Relaxed structures from a DFT study of Ti on C's site in SiC (P63mc)

They can include metastable forms and reference structures, such as a clean host or a free molecule. Learned potentials proposed many of the starting structures, and made any amorphous part.

A periodic cell (C47Si48Ti, charge +2), relaxed in DD-RSH-CAM:
96
Lattice="0 0 10.0772 9.2335 5.3309 0 0 10.6619 0" pbc="T T T"
Si 0.014 5.331 0.001
Si 1.555 7.988 0.013
Si 3.093 10.66 0.001
Si 6.164 10.666 0.013
C 1.716 2.758 1.774
C 0.02 0.021 1.92
C 0.02 5.327 1.89
C 6.184 5.338 1.915
C 3.114 5.35 1.884
C 1.551 7.999 1.901
C 4.594 8.026 1.881
C 7.731 7.988 1.92
C 3.093 10.667 1.89
C 6.172 10.657 1.901
C 4.66 13.335 1.884
C 7.717 13.279 1.881
Si 0.251 1.912 2.261
Si 4.626 4.438 2.528
Si 1.577 4.484 2.503
Si 0.028 7.095 2.53
Si 3.08 7.111 2.531
Si 6.085 7.148 2.451
Si 1.573 9.766 2.545
Si 4.627 9.791 2.53
Si 7.714 9.793 2.544
Si 3.141 12.437 2.503
Si 6.167 12.425 2.531
Si 7.702 15.009 2.451
Ti 8.036 6.409 3.728
C 1.51 4.407 4.391
C 4.599 4.423 4.416
C 0.01 7.11 4.421
C 3.09 7.075 4.422
C 6.151 7.106 4.429
C 1.608 9.702 4.433
C 4.631 9.767 4.421
C 7.676 9.854 4.433
C 3.041 12.416 4.391
C 6.142 12.451 4.422
C 7.698 15.088 4.429
Si 1.445 2.602 4.965
Si 4.592 2.652 5.041
Si 0.007 5.343 5.05
Si 3.062 5.303 5.041
Si 3.1 10.648 5.05
Si 6.091 5.284 5.101
Si 1.564 7.949 5.061
Si 4.605 7.998 5.062
Si 6.136 10.693 5.061
Si 7.699 13.302 5.062
Si 7.613 8.178 5.188
Si 0.124 10.487 5.187
C 1.497 2.631 6.881
C 0.005 5.325 6.933
C 3.073 5.321 6.918
C 1.542 7.98 6.944
C 4.616 7.988 6.943
C 3.083 10.654 6.933
C 6.151 10.658 6.944
C 4.615 13.314 6.918
C 7.695 13.316 6.943
C 6.153 5.32 6.954
C 7.673 8.012 7.012
C 0.011 10.62 7.011
Si 3.077 3.544 7.51
Si 0.004 3.558 7.572
Si 1.544 6.207 7.569
Si 4.608 6.212 7.571
Si 7.697 6.211 7.574
Si 0.007 8.844 7.603
Si 3.075 8.878 7.567
Si 6.132 8.896 7.603
Si 1.553 11.536 7.571
Si 4.617 11.546 7.569
Si 7.696 11.536 7.567
Si 6.154 14.197 7.571
C 3.117 3.567 9.396
C 0.02 3.553 9.46
C 1.553 6.215 9.462
C 4.632 6.224 9.464
C 7.707 6.217 9.467
C 0.013 8.871 9.488
C 3.081 8.887 9.457
C 6.159 8.889 9.488
C 7.707 11.538 9.457
C 1.556 11.554 9.46
C 4.629 11.55 9.462
C 6.175 14.213 9.464
Si 1.6 2.691 9.992
Si 3.094 5.332 10.066
Si 6.168 5.329 10.071
Si 4.612 8.004 10.068
Si 7.707 7.994 10.069
Si 0.012 10.66 10.069
Si 4.633 13.327 10.066
Si 7.707 13.306 10.068

A periodic cell (C47Si48Ti, charge +3, atomic moments summing to 0.7 μB), relaxed in r2SCAN:
96
Lattice="0 0 10.0772 9.2335 5.3309 0 0 10.6619 0" pbc="T T T"
Si 3.078 5.341 0.011
Si 6.149 5.336 0.001
Si 9.227 10.667 0
Si 7.688 13.325 0.011
C 7.532 8.09 1.782
C 1.518 2.658 1.902
C 4.662 2.707 1.874
C 3.071 5.327 1.901
C 6.157 5.344 1.892
C 9.23 5.353 1.902
C 1.525 7.939 1.873
C 4.581 8.008 1.884
C 3.058 10.674 1.913
C 6.129 10.688 1.883
C 9.222 10.656 1.891
C 7.695 13.338 1.899
Si 8.999 7.241 2.246
Si 1.539 9.663 2.411
Si 3.175 12.493 2.412
Si 7.675 4.443 2.536
Si 1.528 4.459 2.536
Si 4.619 4.47 2.527
Si 3.075 7.095 2.525
Si 6.098 7.113 2.503
Si 4.618 9.773 2.527
Si 7.661 9.819 2.501
Si 6.167 12.447 2.525
Si 9.21 12.423 2.527
Ti 1.249 1.057 3.655
C 3.083 1.782 4.426
C 4.614 4.443 4.418
C 1.546 4.487 4.43
C 3.087 7.125 4.416
C 6.18 7.097 4.396
C 1.537 9.767 4.426
C 4.636 9.763 4.415
C 7.72 9.756 4.394
C 6.152 12.422 4.415
C 9.23 12.44 4.419
C 7.66 15.076 4.431
Si 4.631 7.991 5.046
Si 7.707 7.988 5.01
Si 6.17 10.651 5.047
Si 4.645 2.682 5.062
Si 6.143 5.33 5.056
Si 3.102 5.358 5.06
Si 1.537 7.964 5.064
Si 3.152 10.621 5.106
Si 9.229 10.674 5.055
Si 7.684 13.293 5.06
Si 1.665 2.834 5.215
Si 9.15 15.8 5.216
C 0.001 5.331 6.933
C 3.086 5.333 6.938
C 6.156 5.331 6.933
C 1.542 7.994 6.94
C 4.62 7.991 6.919
C 7.731 7.976 6.898
C 6.164 10.662 6.919
C 4.622 13.326 6.939
C 7.698 13.321 6.938
C 1.56 2.681 7.014
C 3.086 10.658 6.952
C 9.23 15.969 7.015
Si 6.152 8.888 7.522
Si 3.114 3.576 7.604
Si 1.544 6.211 7.566
Si 4.622 6.223 7.57
Si 7.68 6.215 7.577
Si 0 8.845 7.604
Si 3.086 8.872 7.571
Si 9.231 8.901 7.576
Si 1.552 11.545 7.582
Si 7.696 11.546 7.57
Si 4.633 11.552 7.571
Si 6.167 14.217 7.566
C 6.125 8.905 9.403
C 1.54 0.891 9.464
C 3.086 3.564 9.482
C 6.165 3.563 9.454
C 1.538 6.21 9.454
C 4.615 6.225 9.461
C 7.688 6.23 9.46
C 3.069 8.887 9.462
C 9.223 8.889 9.46
C 4.612 11.561 9.462
C 7.691 11.553 9.461
C 9.231 14.207 9.481
Si 7.641 8.028 9.994
Si 1.538 2.668 10.055
Si 4.634 2.68 10.058
Si 9.232 5.332 10.055
Si 1.535 7.977 10.058
Si 4.608 8.001 10.066
Si 3.075 10.665 10.063
Si 6.149 10.67 10.066

A periodic cell (C47Si48Ti, charge +1, atomic moments summing to 0.7 μB), relaxed in r2SCAN:
96
Lattice="0 0 10.0772 9.2335 5.3309 0 0 10.6619 0" pbc="T T T"
Si 3.073 5.346 0.014
Si 6.145 5.34 0.002
Si 9.223 10.67 0.001
Si 7.682 13.328 0.013
C 7.519 8.1 1.76
C 1.508 2.688 1.902
C 4.637 2.705 1.874
C 3.063 5.345 1.9
C 6.141 5.347 1.889
C 9.199 5.35 1.901
C 1.517 7.962 1.875
C 4.576 8.017 1.88
C 3.042 10.684 1.912
C 6.119 10.691 1.879
C 9.214 10.67 1.888
C 7.678 13.338 1.899
Si 8.993 7.249 2.231
Si 3.139 1.837 2.471
Si 7.662 4.445 2.544
Si 1.521 4.471 2.543
Si 4.604 4.471 2.528
Si 3.065 7.112 2.529
Si 6.097 7.12 2.505
Si 1.517 9.693 2.47
Si 4.599 9.785 2.527
Si 7.656 9.821 2.503
Si 9.203 12.437 2.528
Si 6.146 12.45 2.527
Ti 1.115 1.132 3.746
C 3.096 1.79 4.415
C 4.607 4.446 4.419
C 1.567 4.531 4.435
C 3.1 7.143 4.419
C 6.201 7.099 4.391
C 7.73 9.741 4.389
C 1.538 9.755 4.415
C 4.625 9.769 4.415
C 6.141 12.406 4.416
C 9.226 12.447 4.419
C 7.633 15.039 4.436
Si 7.867 7.899 4.931
Si 6.142 5.328 5.043
Si 4.653 7.999 5.034
Si 6.174 10.631 5.033
Si 9.232 10.679 5.042
Si 4.621 2.671 5.053
Si 3.101 5.376 5.053
Si 1.536 7.992 5.054
Si 3.111 10.647 5.09
Si 7.669 13.289 5.054
Si 1.6 2.836 5.194
Si 9.116 15.855 5.2
C 4.624 2.671 6.938
C 3.09 5.342 6.938
C 6.154 5.335 6.93
C 1.54 7.992 6.939
C 4.622 7.996 6.914
C 7.746 7.969 6.878
C 3.075 10.666 6.949
C 6.161 10.66 6.912
C 9.231 10.665 6.929
C 7.694 13.317 6.938
C 1.572 2.703 7.023
C 9.219 15.95 7.027
Si 6.17 8.88 7.498
Si 1.535 0.895 7.566
Si 0.002 3.566 7.57
Si 3.11 3.58 7.6
Si 1.543 6.214 7.562
Si 4.622 6.229 7.564
Si 7.687 6.217 7.571
Si 3.081 8.881 7.563
Si 7.692 11.546 7.564
Si 4.625 11.554 7.561
Si 6.164 14.219 7.562
Si 9.23 14.18 7.602
C 6.12 8.91 9.385
C 1.529 0.898 9.465
C 3.086 3.574 9.482
C 6.16 3.567 9.453
C 1.533 6.215 9.453
C 4.611 6.232 9.459
C 7.679 6.234 9.458
C 3.063 8.895 9.459
C 9.216 8.896 9.457
C 4.605 11.565 9.457
C 7.684 11.555 9.458
C 9.225 14.204 9.483
Si 7.633 8.035 9.988
Si 1.533 2.679 10.068
Si 4.625 2.684 10.068
Si 9.222 5.334 10.067
Si 1.53 7.984 10.068
Si 4.604 8.01 10.063
Si 3.063 10.674 10.076
Si 6.14 10.671 10.062
